Relaxed structures from a DFT study of a single Ru adatom on Ru(0001) with Mo in a quarter of its top layer

They can include metastable forms and reference structures, such as a clean host or a free molecule. Learned potentials proposed many of the starting structures, and made any amorphous part.

A clean slab (Mo4Ru60), relaxed in r2SCAN+rVV10 with the first 32 atoms held:
64
Lattice="10.7864 0 0 5.3932 9.3413 0 0 0 21.9" pbc="T T F"
Ru 0 0 2
Ru 2.697 0 2
Ru 5.393 0 2
Ru 8.09 0 2
Ru 1.348 2.335 2
Ru 4.045 2.335 2
Ru 6.742 2.335 2
Ru 9.438 2.335 2
Ru 2.697 4.671 2
Ru 5.393 4.671 2
Ru 8.09 4.671 2
Ru 10.786 4.671 2
Ru 4.045 7.006 2
Ru 6.742 7.006 2
Ru 9.438 7.006 2
Ru 12.135 7.006 2
Ru 2.697 1.557 4.127
Ru 5.393 1.557 4.127
Ru 8.09 1.557 4.127
Ru 10.786 1.557 4.127
Ru 4.045 3.892 4.127
Ru 6.742 3.892 4.127
Ru 9.438 3.892 4.127
Ru 12.135 3.892 4.127
Ru 5.393 6.228 4.127
Ru 8.09 6.228 4.127
Ru 10.786 6.228 4.127
Ru 13.483 6.228 4.127
Ru 6.742 8.563 4.127
Ru 9.438 8.563 4.127
Ru 12.135 8.563 4.127
Ru 14.831 8.563 4.127
Ru 0 0 6.287
Ru 2.697 0.007 6.265
Ru 5.393 0 6.287
Ru 8.09 0.007 6.265
Ru 1.355 2.332 6.265
Ru 4.038 2.332 6.265
Ru 6.748 2.332 6.265
Ru 9.432 2.332 6.265
Ru 2.697 4.671 6.287
Ru 5.393 4.678 6.265
Ru 8.09 4.671 6.287
Ru 10.786 4.678 6.265
Ru 4.051 7.002 6.265
Ru 6.735 7.002 6.265
Ru 9.444 7.002 6.265
Ru 12.128 7.002 6.265
Ru 5.393 1.548 8.332
Ru 10.786 1.548 8.332
Mo 2.697 1.557 8.347
Mo 8.09 1.557 8.347
Ru 4.037 3.897 8.332
Ru 6.75 3.897 8.332
Ru 9.43 3.897 8.332
Ru 12.143 3.897 8.332
Mo 5.393 6.228 8.347
Ru 8.09 6.218 8.332
Mo 10.786 6.228 8.347
Ru 13.483 6.218 8.332
Ru 6.733 8.568 8.332
Ru 9.446 8.568 8.332
Ru 12.127 8.568 8.332
Ru 14.839 8.568 8.332

A clean slab (Mo4Ru60), relaxed in PBEsol with the first 32 atoms held:
64
Lattice="10.7644 0 0 5.3822 9.3222 0 0 0 21.8553" pbc="T T F"
Ru 0 0 1.996
Ru 2.691 0 1.996
Ru 5.382 0 1.996
Ru 8.073 0 1.996
Ru 1.346 2.33 1.996
Ru 4.037 2.33 1.996
Ru 6.728 2.33 1.996
Ru 9.419 2.33 1.996
Ru 2.691 4.661 1.996
Ru 5.382 4.661 1.996
Ru 8.073 4.661 1.996
Ru 10.764 4.661 1.996
Ru 4.037 6.992 1.996
Ru 6.728 6.992 1.996
Ru 9.419 6.992 1.996
Ru 12.11 6.992 1.996
Ru 2.691 1.554 4.118
Ru 5.382 1.554 4.118
Ru 8.073 1.554 4.118
Ru 10.764 1.554 4.118
Ru 4.037 3.884 4.118
Ru 6.728 3.884 4.118
Ru 9.419 3.884 4.118
Ru 12.11 3.884 4.118
Ru 5.382 6.215 4.118
Ru 8.073 6.215 4.118
Ru 10.764 6.215 4.118
Ru 13.456 6.215 4.118
Ru 6.728 8.545 4.118
Ru 9.419 8.545 4.118
Ru 12.11 8.545 4.118
Ru 14.801 8.545 4.118
Ru 0 0 6.271
Ru 2.691 0.007 6.251
Ru 5.382 0 6.271
Ru 8.073 0.007 6.251
Ru 1.352 2.327 6.251
Ru 4.03 2.327 6.251
Ru 6.734 2.327 6.251
Ru 9.413 2.327 6.251
Ru 2.691 4.661 6.271
Ru 5.382 4.668 6.251
Ru 8.073 4.661 6.271
Ru 10.764 4.668 6.251
Ru 4.043 6.988 6.251
Ru 6.722 6.988 6.251
Ru 9.425 6.988 6.251
Ru 12.104 6.988 6.251
Ru 5.382 1.546 8.315
Ru 10.764 1.546 8.315
Mo 2.691 1.554 8.333
Mo 8.073 1.554 8.333
Ru 4.03 3.888 8.315
Ru 6.735 3.888 8.315
Ru 9.412 3.888 8.315
Ru 12.117 3.888 8.315
Mo 5.382 6.215 8.333
Ru 8.073 6.207 8.315
Mo 10.764 6.215 8.333
Ru 13.456 6.207 8.315
Ru 6.721 8.549 8.315
Ru 9.426 8.549 8.315
Ru 12.103 8.549 8.315
Ru 14.808 8.549 8.315

A clean slab (Mo4Ru60), relaxed in RPBE with the first 32 atoms held:
64
Lattice="10.9376 0 0 5.4688 9.4723 0 0 0 22.207" pbc="T T F"
Ru 0 0 2.028
Ru 2.734 0 2.028
Ru 5.469 0 2.028
Ru 8.203 0 2.028
Ru 1.367 2.368 2.028
Ru 4.102 2.368 2.028
Ru 6.836 2.368 2.028
Ru 9.57 2.368 2.028
Ru 2.734 4.736 2.028
Ru 5.469 4.736 2.028
Ru 8.203 4.736 2.028
Ru 10.938 4.736 2.028
Ru 4.102 7.104 2.028
Ru 6.836 7.104 2.028
Ru 9.57 7.104 2.028
Ru 12.305 7.104 2.028
Ru 2.734 1.579 4.184
Ru 5.469 1.579 4.184
Ru 8.203 1.579 4.184
Ru 10.938 1.579 4.184
Ru 4.102 3.947 4.184
Ru 6.836 3.947 4.184
Ru 9.57 3.947 4.184
Ru 12.305 3.947 4.184
Ru 5.469 6.315 4.184
Ru 8.203 6.315 4.184
Ru 10.938 6.315 4.184
Ru 13.672 6.315 4.184
Ru 6.836 8.683 4.184
Ru 9.57 8.683 4.184
Ru 12.305 8.683 4.184
Ru 15.039 8.683 4.184
Ru 0 0 6.373
Ru 2.734 0.008 6.353
Ru 5.469 0 6.373
Ru 8.203 0.008 6.353
Ru 1.374 2.364 6.353
Ru 4.095 2.364 6.353
Ru 6.843 2.364 6.353
Ru 9.564 2.364 6.353
Ru 2.734 4.736 6.373
Ru 5.469 4.744 6.353
Ru 8.203 4.736 6.373
Ru 10.938 4.744 6.353
Ru 4.108 7.1 6.353
Ru 6.829 7.1 6.353
Ru 9.577 7.1 6.353
Ru 12.298 7.1 6.353
Mo 2.734 1.579 8.448
Ru 5.469 1.569 8.445
Mo 8.203 1.579 8.448
Ru 10.938 1.569 8.445
Ru 4.093 3.951 8.445
Ru 6.844 3.951 8.445
Ru 9.562 3.951 8.445
Ru 12.313 3.951 8.445
Mo 5.469 6.315 8.448
Ru 8.203 6.305 8.445
Mo 10.938 6.315 8.448
Ru 13.672 6.305 8.445
Ru 6.828 8.688 8.445
Ru 9.579 8.688 8.445
Ru 12.297 8.688 8.445
Ru 15.047 8.688 8.445
